Relaxed structures: Fd-3m Ti2C(100) on Fm-3m Au(100)

1 cell of Ti2C(100) on 4 of Au(100), with [01-1] along [011]; the film is strained by −4.5% and −4.5% in the plane and +4.1% along its normal. The learned potential PET-MAD placed the film on the substrate, for up to three pairs of terminations. DFT then relaxed up to 6 Å on each side of the interface, with the rest of the substrate held and the rest of the film rigid, and the same atoms of each slab alone.

The interface (24 Au, 12 C and 24 Ti atoms), relaxed in r2SCAN+rVV10:
60
Lattice="5.8147 0 0 0 5.8147 0 0 0 38.4" pbc="T T F"
Au 1.456 1.448 7.426
Au 4.364 1.448 7.426
Au 1.456 4.355 7.426
Au 4.364 4.355 7.426
Au 0.001 2.9 9.463
Au 2.908 2.9 9.463
Au 0.001 5.807 9.463
Au 2.908 5.807 9.463
Au 1.46 1.457 11.531
Au 4.368 1.457 11.531
Au 1.46 4.364 11.531
Au 4.368 4.364 11.531
Au 0.009 0.005 13.561
Au 2.914 0.005 13.561
Au 0.012 2.912 13.573
Au 2.912 2.913 13.573
Au 1.463 1.484 15.634
Au 4.37 1.485 15.616
Au 1.463 4.343 15.634
Au 4.37 4.341 15.616
Au 2.93 0.006 17.586
Au 5.812 0.006 17.586
Au 2.935 2.913 17.87
Au 5.808 2.913 17.87
Ti 1.464 1.46 19.739
Ti 1.464 4.367 19.739
C 0.024 0.006 19.821
C 2.904 0.006 19.821
Ti 4.372 1.456 19.877
Ti 4.372 4.371 19.877
Ti 0.013 0.006 21.952
Ti 2.916 0.006 21.952
C 4.372 1.46 22.02
C 4.372 4.367 22.02
Ti 0.019 2.914 22.136
Ti 2.91 2.914 22.137
Ti 4.372 1.458 24.158
Ti 4.372 4.369 24.158
C 0.011 2.914 24.28
C 2.918 2.914 24.28
Ti 1.464 1.454 24.398
Ti 1.464 4.373 24.399
Ti 0.011 2.914 26.423
Ti 2.918 2.913 26.424
C 1.464 1.461 26.538
C 1.464 4.363 26.54
Ti 0.013 0.006 26.639
Ti 2.916 0.006 26.64
Ti 1.465 1.462 28.676
Ti 1.463 4.366 28.678
C 0.006 0.006 28.758
C 2.921 0.006 28.758
Ti 4.371 1.475 28.828
Ti 4.371 4.357 28.827
Ti 2.943 0.007 30.852
Ti 5.795 0.008 30.851
Ti 2.945 2.916 30.933
Ti 5.793 2.914 30.935
C 4.37 1.463 31.063
C 4.371 4.366 31.061

The strained slab of Fd-3m Ti2C(100) alone (12 C and 24 Ti atoms), relaxed in r2SCAN+rVV10:
36
Lattice="5.8147 0 0 0 5.8147 0 0 0 25.6" pbc="T T F"
C 0.015 0.005 7.09
C 2.918 0.005 7.09
Ti 1.467 1.42 7.237
Ti 1.467 4.406 7.237
Ti 4.374 1.429 7.313
Ti 4.374 4.397 7.313
Ti 0.035 0.005 9.305
Ti 2.898 0.005 9.305
C 4.374 1.45 9.42
C 4.374 4.375 9.42
Ti 0.004 2.913 9.5
Ti 2.929 2.913 9.5
Ti 4.374 1.459 11.538
Ti 4.374 4.366 11.538
C 0.015 2.913 11.652
C 2.919 2.913 11.653
Ti 1.467 1.455 11.782
Ti 1.467 4.37 11.783
Ti 0.013 2.913 13.803
Ti 2.921 2.912 13.804
C 1.467 1.46 13.918
C 1.467 4.362 13.92
Ti 0.016 0.005 14.019
Ti 2.918 0.005 14.02
C 0.008 0.005 16.137
C 2.924 0.005 16.138
Ti 1.467 1.461 16.056
Ti 1.466 4.365 16.058
Ti 4.373 1.474 16.208
Ti 4.373 4.356 16.207
Ti 2.945 0.006 18.232
Ti 5.798 0.007 18.231
Ti 2.947 2.915 18.313
Ti 5.796 2.913 18.315
C 4.372 1.462 18.443
C 4.374 4.365 18.441
